Relaxed structures: Cmcm Pd3S(001) on P-6m2 WC(10-10)

4 cells of Pd3S(001) on 9 of WC(10-10), with [110] along [1-210]; the film is strained by −1.4% and −4.9% in the plane and +6.8% along its normal. The learned potential PET-MAD placed the film on the substrate, for up to three pairs of terminations. DFT then relaxed up to 6 Å on each side of the interface, with the rest of the substrate held and the rest of the film rigid, and the same atoms of each slab alone.

The interface (45 C, 48 Pd, 16 S and 45 W atoms), relaxed in r2SCAN+rVV10:
154
Lattice="0 8.7147 0 -8.4986 -2.9049 0 0 0 38.4" pbc="T T F"
W -5.668 0 7.106
W -2.835 0 7.106
W -0.002 0 7.106
W -5.668 2.904 7.106
W -2.835 2.904 7.106
W -0.002 2.905 7.106
W -5.668 5.809 7.106
W -2.835 5.809 7.106
W -0.002 5.809 7.106
C -7.086 -1.453 7.832
C -4.253 -1.453 7.832
C -7.086 1.452 7.832
C -4.253 1.452 7.832
C -1.42 1.452 7.832
C -7.086 4.357 7.832
C -4.253 4.357 7.832
C -1.42 4.357 7.832
C -1.42 7.262 7.832
W -5.667 -1.452 9.537
W -5.667 1.452 9.537
W -2.834 1.452 9.537
W -0.002 1.452 9.537
W -5.667 4.357 9.537
W -2.834 4.357 9.537
W -0.002 4.357 9.537
W -2.834 7.262 9.537
W -0.002 7.262 9.537
C -7.087 0 10.393
C -4.254 0 10.393
C -1.421 0 10.393
C -7.087 2.905 10.393
C -4.254 2.905 10.393
C -1.421 2.905 10.393
C -7.087 5.81 10.393
C -4.254 5.81 10.393
C -1.421 5.81 10.393
W -5.666 0 12.067
W -2.833 0 12.067
W 0 0 12.067
W -5.666 2.905 12.067
W -2.833 2.905 12.067
W 0 2.905 12.067
W -5.666 5.81 12.067
W -2.833 5.81 12.067
W 0 5.81 12.067
C -7.082 -1.452 12.906
C -4.249 -1.452 12.906
C -7.082 1.452 12.906
C -4.249 1.452 12.906
C -1.416 1.452 12.906
C -7.082 4.357 12.906
C -4.249 4.357 12.906
C -1.416 4.357 12.906
C -1.416 7.262 12.906
W -8.497 -1.45 14.562
W -5.663 -1.451 14.598
W -5.664 1.454 14.598
W -2.833 1.454 14.6
W -8.497 4.361 14.561
W -5.664 4.36 14.594
W -2.834 4.36 14.595
W 0 4.359 14.557
W -2.832 7.265 14.596
C -7.085 0.005 15.41
C -4.249 0.001 15.448
C -1.412 0.002 15.413
C -7.084 2.906 15.408
C -4.249 2.908 15.441
C -1.417 2.909 15.408
C -7.08 5.812 15.411
C -4.247 5.813 15.438
C -1.412 5.813 15.408
W -5.68 0.004 17.134
W -2.812 0.004 17.128
W -5.677 2.91 17.126
W -2.821 2.907 17.129
W -0.007 2.913 17.055
W -8.495 5.809 17.066
W -5.665 5.818 17.13
W -2.812 5.817 17.121
W -0.001 5.815 17.055
C -7.124 -1.445 17.795
C -7.141 1.452 17.816
C -4.268 1.467 17.842
C -1.377 1.462 17.819
C -7.111 4.359 17.795
C -4.25 4.364 17.814
C -1.375 4.359 17.808
C -1.363 7.272 17.825
C -4.255 7.259 17.861
Pd -8.462 -1.39 19.406
Pd -4.124 0.135 19.497
Pd -4.238 2.913 19.547
Pd -8.431 4.305 19.451
Pd -0.018 4.373 19.473
Pd -4.123 5.768 19.512
S -7.09 2.881 20.954
S -2.876 4.293 20.989
Pd -2.062 2.17 21.119
S -6.955 -1.474 21.189
Pd -6.309 0.794 21.153
Pd -6.275 4.998 21.179
Pd -1.971 6.399 21.192
S -2.688 -0.092 21.322
Pd -4.68 -1.378 21.667
Pd -0.434 0.052 21.674
Pd -8.279 -0.417 22.772
Pd -4.028 1.045 22.813
Pd -8.262 3.551 22.788
Pd -4.037 5.021 22.799
Pd -5.99 -0.488 24.392
Pd -1.74 0.962 24.409
Pd -1.785 5.315 24.44
Pd -7.639 6.016 24.385
Pd -3.386 7.459 24.407
S -5.351 1.727 24.527
S -1.092 3.167 24.503
Pd -6.046 3.869 24.456
S -5.277 6.051 24.463
S -1.013 7.496 24.463
Pd -7.662 1.621 24.596
Pd -3.41 3.085 24.592
Pd -8.242 -0.621 26.148
Pd -3.993 0.832 26.148
Pd -8.242 3.737 26.148
Pd -3.993 5.189 26.148
S -6.945 -1.483 27.812
S -2.695 -0.031 27.812
Pd -6.244 0.727 27.835
Pd -1.995 2.18 27.835
S -6.945 2.874 27.812
S -2.695 4.327 27.812
Pd -6.244 5.085 27.835
Pd -1.995 6.537 27.835
Pd -4.618 -1.423 27.853
Pd -0.369 0.03 27.853
Pd -4.618 2.935 27.853
Pd -0.369 4.387 27.853
Pd -8.202 -0.636 29.519
Pd -3.953 0.816 29.519
Pd -8.202 3.721 29.519
Pd -3.953 5.174 29.519
Pd -5.882 -0.572 31.014
Pd -1.632 0.881 31.014
Pd -5.882 3.786 31.014
Pd -1.632 5.238 31.014
Pd -7.511 1.577 31.104
Pd -3.262 3.029 31.104
Pd -7.511 5.934 31.104
Pd -3.262 7.386 31.104
S -5.186 1.642 31.298
S -0.937 3.094 31.298
S -5.186 5.999 31.298
S -0.937 7.451 31.298

The strained slab of Cmcm Pd3S(001) alone (48 Pd and 16 S atoms), relaxed in r2SCAN+rVV10:
64
Lattice="0 8.7147 0 -8.4986 -2.9049 0 0 0 25.6" pbc="T T F"
S -5.647 -1.073 7.178
S -1.398 0.38 7.178
Pd -4.411 5.762 7.308
Pd -0.165 7.213 7.31
Pd -7.871 -1.404 7.62
Pd -3.622 0.049 7.62
Pd -6.331 0.876 8.232
Pd -2.08 2.329 8.233
S -7.04 3.017 8.316
S -2.791 4.47 8.317
Pd -4.712 3.087 8.397
Pd -0.464 4.541 8.4
Pd -6.566 5.208 8.913
Pd -2.319 6.661 8.917
Pd -5.33 -1.232 9.516
Pd -1.08 0.22 9.516
Pd -8.185 -0.342 10.117
Pd -3.935 1.11 10.117
Pd -8.302 3.619 10.234
Pd -4.054 5.069 10.233
Pd -7.572 6.092 11.62
Pd -3.324 7.545 11.621
S -5.22 1.765 11.847
S -0.971 3.217 11.847
Pd -5.979 3.911 11.896
Pd -1.73 5.363 11.893
S -5.248 6.128 11.882
S -0.999 7.581 11.883
Pd -7.568 1.684 11.952
Pd -3.319 3.136 11.954
Pd -5.933 -0.425 12.075
Pd -1.683 1.027 12.074
Pd -8.2 -0.551 13.557
Pd -3.951 0.901 13.557
Pd -8.2 3.806 13.557
Pd -3.951 5.259 13.557
S -6.902 -1.414 15.221
S -2.653 0.039 15.221
Pd -6.202 0.797 15.244
Pd -1.953 2.249 15.244
S -6.902 2.944 15.221
S -2.653 4.396 15.221
Pd -6.202 5.154 15.244
Pd -1.953 6.607 15.244
Pd -4.576 -1.353 15.262
Pd -0.327 0.099 15.262
Pd -4.576 3.004 15.262
Pd -0.327 4.457 15.262
Pd -8.16 -0.567 16.927
Pd -3.911 0.886 16.927
Pd -8.16 3.791 16.927
Pd -3.911 5.243 16.927
Pd -5.839 -0.502 18.422
Pd -1.59 0.95 18.422
Pd -5.839 3.855 18.422
Pd -1.59 5.308 18.422
Pd -7.469 1.646 18.513
Pd -3.22 3.099 18.513
Pd -7.469 6.003 18.513
Pd -3.22 7.456 18.513
S -5.144 1.711 18.706
S -0.895 3.164 18.706
S -5.144 6.069 18.706
S -0.895 7.521 18.706

The interface (45 C, 48 Pd, 16 S and 45 W atoms), relaxed in r2SCAN+rVV10:
154
Lattice="0 8.7147 0 -8.4986 -2.9049 0 0 0 38.4" pbc="T T F"
W -5.668 0 6.95
W -2.835 0 6.95
W -0.002 0 6.95
W -5.668 2.904 6.95
W -2.835 2.904 6.95
W -0.002 2.905 6.95
W -5.668 5.809 6.95
W -2.835 5.809 6.95
W -0.002 5.809 6.95
C -7.086 -1.453 7.676
C -4.253 -1.453 7.676
C -7.086 1.452 7.676
C -4.253 1.452 7.676
C -1.42 1.452 7.676
C -7.086 4.357 7.676
C -4.253 4.357 7.676
C -1.42 4.357 7.676
C -1.42 7.262 7.676
W -5.667 -1.452 9.381
W -5.667 1.452 9.381
W -2.834 1.452 9.381
W -0.002 1.452 9.381
W -5.667 4.357 9.381
W -2.834 4.357 9.381
W -0.002 4.357 9.381
W -2.834 7.262 9.381
W -0.002 7.262 9.381
C -7.087 0 10.237
C -4.254 0 10.237
C -1.421 0 10.237
C -7.087 2.905 10.237
C -4.254 2.905 10.237
C -1.421 2.905 10.237
C -7.087 5.81 10.237
C -4.254 5.81 10.237
C -1.421 5.81 10.237
W -5.666 0 11.911
W -2.833 0 11.911
W 0 0 11.911
W -5.666 2.905 11.911
W -2.833 2.905 11.911
W 0 2.905 11.911
W -5.666 5.81 11.911
W -2.833 5.81 11.911
W 0 5.81 11.911
C -7.082 -1.452 12.749
C -4.249 -1.452 12.749
C -7.082 1.452 12.749
C -4.249 1.452 12.749
C -1.416 1.452 12.749
C -7.082 4.357 12.749
C -4.249 4.357 12.749
C -1.416 4.357 12.749
C -1.416 7.262 12.749
W -5.666 -1.451 14.422
W -8.495 1.445 14.427
W -5.665 1.452 14.432
W -2.834 1.455 14.437
W -0.001 1.46 14.425
W -8.495 4.356 14.418
W -5.666 4.353 14.428
W -2.832 4.353 14.43
W -2.83 7.262 14.419
C -1.417 0.001 15.247
C -7.085 5.812 15.248
C -4.247 5.81 15.239
C -1.407 5.803 15.235
C -7.081 0.002 15.275
C -4.249 -0.005 15.26
C -7.073 2.9 15.271
C -4.246 2.906 15.284
C -1.418 2.902 15.286
W -5.653 -0.022 16.939
W -2.827 -0.009 16.946
W -8.497 2.908 16.917
W -8.485 5.811 16.915
W -5.666 5.816 16.913
W -2.824 5.802 16.913
W -5.662 2.919 16.966
W -2.839 2.913 17
W -0.011 2.889 16.982
C -4.279 1.437 17.629
C -1.415 1.405 17.616
C -4.257 4.414 17.63
C -1.396 4.381 17.63
C -4.242 7.215 17.628
C -1.353 7.271 17.576
C -7.064 -1.438 17.653
C -7.085 1.449 17.721
C -7.098 4.335 17.694
Pd -4.257 5.793 19.316
Pd -0.096 7.305 19.289
Pd -6.236 -1.032 19.532
Pd -1.856 0.549 19.496
S -6.881 1.28 19.485
Pd -1.68 5.058 19.567
Pd -4.513 1.243 19.668
S -2.643 2.78 19.654
Pd -6.035 3.578 19.714
Pd -0.255 2.774 19.864
S -2.137 7.131 20.633
S -6.33 5.671 20.651
Pd -8.061 2.207 21.269
Pd -4.135 -0.922 21.433
Pd -3.911 3.587 21.363
Pd -8.32 -2.398 21.47
Pd -7.627 -0.106 23.013
Pd -1.714 3.565 23.044
Pd -1.721 7.864 22.955
Pd -3.367 1.321 23.059
Pd -5.957 2.122 23.058
S -0.908 5.687 23.096
Pd -5.965 6.431 23.064
S -5.311 -0.024 23.166
S -1.049 1.416 23.173
Pd -7.584 4.226 23.234
S -5.193 4.264 23.16
Pd -3.322 5.68 23.226
Pd -8.192 -2.407 24.796
Pd -3.942 -0.955 24.796
Pd -8.192 1.95 24.796
Pd -3.942 3.403 24.796
Pd -6.201 -1.055 26.474
Pd -1.952 0.398 26.474
S -6.895 1.092 26.468
Pd -4.572 1.153 26.478
S -2.646 2.544 26.468
Pd -0.323 2.606 26.478
Pd -6.201 3.303 26.474
Pd -1.952 4.755 26.474
S -6.895 5.449 26.468
Pd -4.572 5.511 26.478
S -2.646 6.901 26.468
Pd -0.323 6.963 26.478
Pd -8.184 -2.41 28.151
Pd -3.935 -0.958 28.151
Pd -8.184 1.947 28.151
Pd -3.935 3.4 28.151
Pd -7.532 -0.171 29.807
Pd -3.283 1.281 29.807
Pd -5.908 2.041 29.817
Pd -1.659 3.494 29.817
Pd -7.532 4.186 29.807
Pd -3.283 5.638 29.807
Pd -5.908 6.399 29.817
Pd -1.659 7.851 29.817
S -5.223 -0.098 29.861
S -0.974 1.355 29.861
S -5.223 4.26 29.861
S -0.974 5.712 29.861
Pd -8.158 -2.421 31.41
Pd -3.908 -0.968 31.41
Pd -8.158 1.937 31.41
Pd -3.908 3.389 31.41

The strained slab of Cmcm Pd3S(001) alone (48 Pd and 16 S atoms), relaxed in r2SCAN+rVV10:
64
Lattice="0 8.7147 0 -8.4986 -2.9049 0 0 0 25.6" pbc="T T F"
S -7.042 1.182 6.863
S -2.792 2.635 6.863
S -7.042 5.54 6.862
S -2.792 6.992 6.863
Pd -4.728 1.263 7.237
Pd -0.479 2.715 7.236
Pd -4.728 5.62 7.234
Pd -0.478 7.073 7.235
Pd -6.368 -0.961 7.328
Pd -2.119 0.492 7.33
Pd -6.368 3.397 7.329
Pd -2.118 4.849 7.328
Pd -8.251 -2.384 8.736
Pd -4.002 -0.932 8.736
Pd -8.252 1.974 8.735
Pd -4.002 3.427 8.735
Pd -7.594 -0.166 10.344
Pd -3.345 1.287 10.343
Pd -7.595 4.191 10.344
Pd -3.345 5.644 10.345
Pd -5.957 2.056 10.357
Pd -1.707 3.508 10.357
Pd -5.957 6.413 10.358
Pd -1.707 7.866 10.357
S -5.256 -0.1 10.452
S -1.006 1.352 10.452
S -5.256 4.257 10.452
S -1.007 5.71 10.452
Pd -8.174 -2.437 12.07
Pd -3.925 -0.984 12.07
Pd -8.174 1.921 12.07
Pd -3.925 3.373 12.07
Pd -6.184 -1.084 13.747
Pd -1.934 0.368 13.747
S -6.878 1.062 13.742
S -2.628 2.515 13.742
Pd -6.184 3.273 13.747
Pd -1.934 4.726 13.747
S -6.878 5.42 13.742
S -2.628 6.872 13.742
Pd -4.555 1.124 13.752
Pd -0.305 2.576 13.752
Pd -4.555 5.481 13.752
Pd -0.305 6.934 13.752
Pd -8.167 -2.44 15.425
Pd -3.917 -0.987 15.425
Pd -8.167 1.917 15.425
Pd -3.917 3.37 15.425
Pd -7.514 -0.201 17.081
S -5.205 -0.127 17.135
Pd -3.265 1.252 17.081
S -0.956 1.325 17.135
Pd -5.89 2.012 17.091
Pd -1.641 3.464 17.091
Pd -7.514 4.157 17.081
S -5.205 4.23 17.135
Pd -3.265 5.609 17.081
S -0.956 5.683 17.135
Pd -5.89 6.369 17.091
Pd -1.641 7.822 17.091
Pd -8.14 -2.45 18.684
Pd -3.89 -0.998 18.684
Pd -8.14 1.907 18.684
Pd -3.89 3.36 18.684
